Relaxed surfaces of In5La3O12 (Pm)

Miller indices refer to the conventional cell with roughly a = 5.9 Å, b = 8.2 Å, c = 5.7 Å, beta = 90.2°. A slab's termination, or an adsorbate's site, needn't be the most stable one. Unless it was free, the lattice is the bulk crystal's, which may come from another functional.

A (100) slab (10 In, 6 La and 24 O atoms), relaxed in r2SCAN with the first 16 atoms held:
40
Lattice="5.7129 0 0 0 8.2305 0 0 0 26.5678" pbc="T T F"
O 0.283 0 11.131
La 2.508 4.115 11.447
In 5.453 2.037 11.718
In 5.453 6.194 11.718
La 2.626 0 12.045
O 4.846 4.115 12.025
O 1.474 2.459 12.9
O 1.474 5.771 12.9
O 4.404 1.452 13.668
O 4.404 6.778 13.668
O 1.776 0 14.406
La 5.484 4.115 14.381
In 2.542 2.03 14.708
In 2.542 6.201 14.708
In 5.43 0 14.857
O 3.159 4.115 14.863
O 4.698 1.702 8.133
O 4.698 6.529 8.133
O 1.932 0 8.525
La 5.474 4.115 8.586
O 3.144 4.115 8.762
In 5.598 0 8.947
In 2.776 1.918 8.91
In 2.776 6.312 8.91
O 0.987 2.64 9.932
O 0.987 5.591 9.932
O 3.56 1.769 10.847
O 3.56 6.462 10.847
O 0.771 2.602 15.782
O 0.771 5.629 15.782
O 3.395 1.662 16.663
O 3.395 6.568 16.663
O 5.701 0 16.929
In 5.264 2.149 17.45
La 2.247 4.115 17.466
In 5.264 6.082 17.45
O 4.543 4.115 17.812
La 2.145 0 17.931
O 1.267 2.116 18.587
O 1.267 6.114 18.587

A (001) slab (10 In, 6 La and 24 O atoms), relaxed in r2SCAN with the first 16 atoms held:
40
Lattice="5.8504 0 0 0 8.2305 0 0 0 26.173" pbc="T T F"
O 5.348 0 10.925
La 2.369 4.115 11.571
La 2.963 0 11.707
In 5.628 2.03 11.7
In 5.628 6.201 11.7
O 5.764 4.115 12.321
O 1.654 1.693 12.642
O 1.654 6.537 12.642
O 4.534 1.452 13.53
O 4.534 6.778 13.53
O 2.879 4.115 13.925
In 2.554 2.037 14.522
In 2.554 6.194 14.522
In 5.693 0 14.591
La 5.215 4.115 14.63
O 1.952 0 15.048
O 4.739 1.703 8.085
O 4.739 6.527 8.085
O 3.042 4.115 8.346
La 5.412 4.115 8.744
In 5.683 0 8.825
In 2.806 2.039 8.864
In 2.806 6.192 8.864
O 1.999 0 8.97
O 0.999 2.621 9.929
O 0.999 5.609 9.929
O 3.773 2.359 10.744
O 3.773 5.872 10.744
O 0.82 2.585 15.605
O 0.82 5.645 15.605
O 3.654 2.448 16.357
O 3.654 5.782 16.357
O 5.15 0 16.745
In 5.512 2.081 17.316
In 5.512 6.15 17.316
La 2.5 0 17.416
La 2.151 4.115 17.406
O 5.585 4.115 17.877
O 1.483 1.793 18.291
O 1.483 6.437 18.291

A (121) slab (20 In, 12 La and 48 O atoms), relaxed in r2SCAN with the first 31 atoms held:
80
Lattice="8.2949 0 0 -0.1916 11.5164 0 0 0 27.0276" pbc="T T F"
O 0.039 2.895 11.528
La 8.238 0.324 11.98
La 3.953 0.218 12.088
In 6.149 8.768 12.147
In 2.097 3.04 12.176
In 6.27 2.997 12.23
O -0.027 7.9 12.198
In 2.027 8.715 12.191
La 4.332 5.727 12.342
In 0.084 5.767 12.302
O 4.09 9.42 12.279
O 4.216 3.008 13.045
O 6.601 4.975 13.111
O 1.701 1.297 13.354
O 2.739 7.093 13.368
O 6.796 10.401 13.451
O 1.299 4.519 13.577
O 6.982 1.855 13.878
O 5.753 7.629 13.915
O 1.698 9.825 14.039
O 4.282 0.077 14.406
La 3.995 9.023 14.858
In 2.097 5.951 15.025
La 8.005 8.918 14.966
In 2.219 0.18 15.109
In 6.341 0.223 15.055
O 4.216 5.083 15.076
In 6.27 5.898 15.07
La 0.281 2.91 15.221
In 4.327 2.95 15.18
O 0.039 6.603 15.157
O 1.195 9.938 8.106
O 5.885 1.974 8.323
O 1.669 3.956 8.4
O 6.105 7.931 8.464
O 4.158 5.518 8.62
La 4.024 3.194 9.016
La 8.007 3.047 9.206
In 6.186 0.198 9.335
In 2.134 5.748 9.347
In 1.893 11.414 9.275
In 6.06 6.041 9.379
La 0.016 8.659 9.358
O 4.071 10.703 9.357
O 0.039 0.759 9.469
In 4.36 8.637 9.489
O -0.044 5.904 10.038
O 2.454 7.754 10.013
O 2.766 1.623 10.393
O 5.875 4.14 10.366
O 6.702 10.003 10.472
O 5.303 7.264 10.933
O 2.771 4.629 11.026
O 1.501 10.427 11.122
O 5.919 1.144 11.244
O 0.169 0.254 15.875
O 2.558 2.127 15.943
O 6.827 4.206 16.096
O 5.861 9.95 16.08
O 2.931 7.45 16.27
O 5.485 1.684 16.542
O 2.668 10.394 16.705
O 1.619 4.666 16.792
O 6.029 7.127 17.001
O 0.099 8.711 17.565
La -0.05 6.097 17.815
O -0.024 2.48 17.871
In 2.158 2.883 17.908
In 6.249 3.261 17.893
In 2.248 8.651 17.902
In 6.284 9.068 17.927
In 0.218 0.363 18.006
La 4.117 5.95 17.973
La 4.332 0.01 18.077
O 4.096 3.564 18.229
O 4.256 9.222 18.608
O 2.15 0.887 18.671
O 6.582 11.057 18.688
O 6.478 5.055 18.862
O 2.108 6.806 18.855

A (010) slab (20 In, 12 La and 48 O atoms), relaxed in r2SCAN:
80
Lattice="5.8504 0 0 0.3318 11.421 0 0 0 32.1009" pbc="T T F"
O 2.541 4.996 7.845
O 5.583 3.705 7.866
La 3.383 2.948 7.957
In 0.589 5.521 8.445
O 4.552 1.172 9.226
O 1.745 7.314 9.173
O 1.916 1.814 9.442
O 4.992 6.728 9.382
In 5.906 2.708 9.802
In 3.141 5.843 9.758
In 2.915 0.022 9.926
In 6.09 8.515 9.902
O 4.153 3.98 10.297
O 1.256 4.557 10.352
O 4.513 9.775 10.406
O 1.611 10.171 10.393
O 0.262 2.189 11.918
La 2.697 2.979 11.887
La 5.693 5.597 11.943
O 3.357 6.361 11.902
La 5.918 11.306 11.91
O 3.224 0.62 11.984
O 0.454 7.913 11.97
La 2.914 8.692 11.974
O 1.335 4.551 13.414
O 1.489 10.282 13.462
O 4.199 3.969 13.554
O 4.36 9.664 13.624
In 2.902 0.027 14.033
In 0.117 2.832 14.001
In 3.051 5.726 13.993
In 0.295 8.54 14.037
O 1.977 1.891 14.386
O 2.184 7.614 14.355
O 4.87 1.014 14.604
O 5.051 6.703 14.589
La 3.308 2.836 16.044
O 5.694 3.612 16.036
O 2.456 5.197 16.033
In 0.515 11.369 16.037
In 0.349 5.659 16.064
La 3.474 8.547 16.057
O 5.86 9.323 16.065
O 2.622 10.908 16.068
O 4.885 0.992 17.512
O 5.035 6.724 17.496
O 2.018 1.903 17.746
O 2.143 7.602 17.715
In 2.885 0.016 18.107
In 0.129 2.829 18.064
In 3.068 5.738 18.068
In 0.283 8.542 18.1
O 4.194 3.953 18.477
O 4.365 9.679 18.547
O 1.323 4.571 18.639
O 1.5 10.261 18.687
O 0.288 2.203 20.131
La 2.748 2.982 20.127
O 3.389 6.33 20.117
O 3.191 0.65 20.199
La 5.752 5.595 20.191
O 0.428 7.899 20.183
La 2.863 8.69 20.213
La 5.859 11.308 20.158
O 4.347 4.064 21.695
O 1.445 4.461 21.708
O 1.422 10.267 21.749
O 4.319 9.691 21.804
In 5.924 2.805 22.199
In 3.081 5.732 22.174
In 2.975 0.133 22.343
In 6.072 8.419 22.299
O 4.826 1.017 22.719
O 2.082 7.524 22.659
O 1.58 1.604 22.928
O 4.718 6.883 22.875
In 0.755 11.231 23.656
La 3.549 8.658 24.144
O 5.749 9.416 24.235
O 2.707 10.706 24.256
